Relaxed structures: LiAlH4

In LiAlH4, one Al atom in 8 was replaced by Co, Ge or Cd. All runs used one cell of 48 atoms, in which the atoms and the lattice relaxed.

LiAlH4 (P-43m), relaxed in PBEsol (GPAW):
{"group": "P-43m", "cell": {"a": 4.027}, "sites": [["Al", "1a", 0, 0, 0], ["H", "4e", 0.234, 0.234, 0.766], ["Li", "1b", 0.5, 0.5, 0.5]]}

Co substituting for Al in LiAlH4 (P-43m), 1 in 8, spin-polarized, relaxed in PBEsol (GPAW):
{"group": "P-43m", "cell": {"a": 8.012}, "sites": [["Al", "1b", 0.5, 0.5, 0.5], ["Al", "3c", 0, 0.5, 0.5], ["Al", "3d", 0, 0, 0.5], ["Co", "1a", 0, 0, 0], ["H", "4e", 0.1111, 0.1111, 0.1111], ["H", "4e", 0.382, 0.382, 0.618], ["H", "12i", 0.1168, 0.3821, 0.3821], ["H", "12i", 0.1177, 0.1177, 0.6164], ["Li", "4e", 0.2464, 0.2464, 0.7536], ["Li", "4e", 0.2484, 0.2484, 0.2484]]}

Ge substituting for Al in LiAlH4 (P-43m), 1 in 8, spin-polarized, relaxed in PBEsol (GPAW):
{"group": "P-43m", "cell": {"a": 8.075}, "sites": [["Al", "1b", 0.5, 0.5, 0.5], ["Al", "3c", 0, 0.5, 0.5], ["Al", "3d", 0, 0, 0.5], ["Ge", "1a", 0, 0, 0], ["H", "4e", 0.1115, 0.1115, 0.1115], ["H", "4e", 0.383, 0.383, 0.617], ["H", "12i", 0.1131, 0.3819, 0.3819], ["H", "12i", 0.1158, 0.1158, 0.6197], ["Li", "4e", 0.2491, 0.2491, 0.7509], ["Li", "4e", 0.2756, 0.2756, 0.2756]]}

Cd substituting for Al in LiAlH4 (P-43m), 1 in 8, spin-polarized, relaxed in PBEsol (GPAW):
{"group": "P-43m", "cell": {"a": 8.085}, "sites": [["Al", "1b", 0.5, 0.5, 0.5], ["Al", "3c", 0, 0.5, 0.5], ["Al", "3d", 0, 0, 0.5], ["Cd", "1a", 0, 0, 0], ["H", "4e", 0.1284, 0.1284, 0.1284], ["H", "4e", 0.3826, 0.3826, 0.6174], ["H", "12i", 0.1147, 0.383, 0.383], ["H", "12i", 0.1192, 0.1192, 0.6108], ["Li", "4e", 0.2422, 0.2422, 0.7578], ["Li", "4e", 0.2634, 0.2634, 0.2634]]}
